Relaxed surfaces of ZnO2 (Pa-3)

Miller indices refer to the conventional cell with roughly a = 5.0 Å. A slab's termination, or an adsorbate's site, needn't be the most stable one. Unless it was free, the lattice is the bulk crystal's, which may come from another functional.

A (100) slab with H added as an adsorbate (1 H, 16 O and 8 Zn atoms), relaxed in RPBE with the first 12 atoms held:
25
Lattice="5.0123 0 0 0 5.0123 0 0 0 22.3273" pbc="T T F"
O 2.039 0.507 5.703
O 0.467 3.013 5.703
Zn 2.436 2.486 6.213
Zn 0.07 4.992 6.213
O 4.57 2.088 6.489
O 2.948 4.594 6.489
O 2.063 2.046 8.25
O 0.443 4.553 8.25
Zn 4.991 2.479 8.628
Zn 2.527 4.985 8.628
O 4.58 0.419 9.101
O 2.939 2.925 9.101
O 2.1 0.387 10.7
O 0.414 2.939 10.721
Zn 0.041 0.017 11.18
Zn 2.45 2.455 11.349
O 4.548 2.078 11.564
O 2.973 4.549 11.565
O 1.934 1.919 13.246
O 0.536 4.698 13.307
Zn 2.703 0.11 13.653
Zn 0.117 2.597 13.676
O 4.734 0.589 14.058
H 2.803 2.765 14.164
O 3.501 3.432 14.473

A (100) slab (16 O and 8 Zn atoms), relaxed in RPBE with the first 12 atoms held:
24
Lattice="5.0123 0 0 0 5.0123 0 0 0 22.3273" pbc="T T F"
O 2.039 0.507 5.703
O 0.467 3.013 5.703
Zn 2.436 2.486 6.213
Zn 0.07 4.992 6.213
O 4.57 2.088 6.489
O 2.948 4.594 6.489
O 2.063 2.046 8.25
O 0.443 4.553 8.25
Zn 4.991 2.479 8.628
Zn 2.527 4.985 8.628
O 4.58 0.419 9.101
O 2.939 2.925 9.101
O 2.074 0.419 10.722
O 0.433 2.923 10.722
Zn 2.485 2.481 11.2
Zn 0.019 4.985 11.188
O 4.569 2.045 11.573
O 2.949 4.552 11.574
O 2.065 2.091 13.332
O 0.439 4.596 13.331
Zn 4.941 2.488 13.608
Zn 2.571 4.995 13.61
O 4.543 0.507 14.119
O 2.973 3.015 14.118
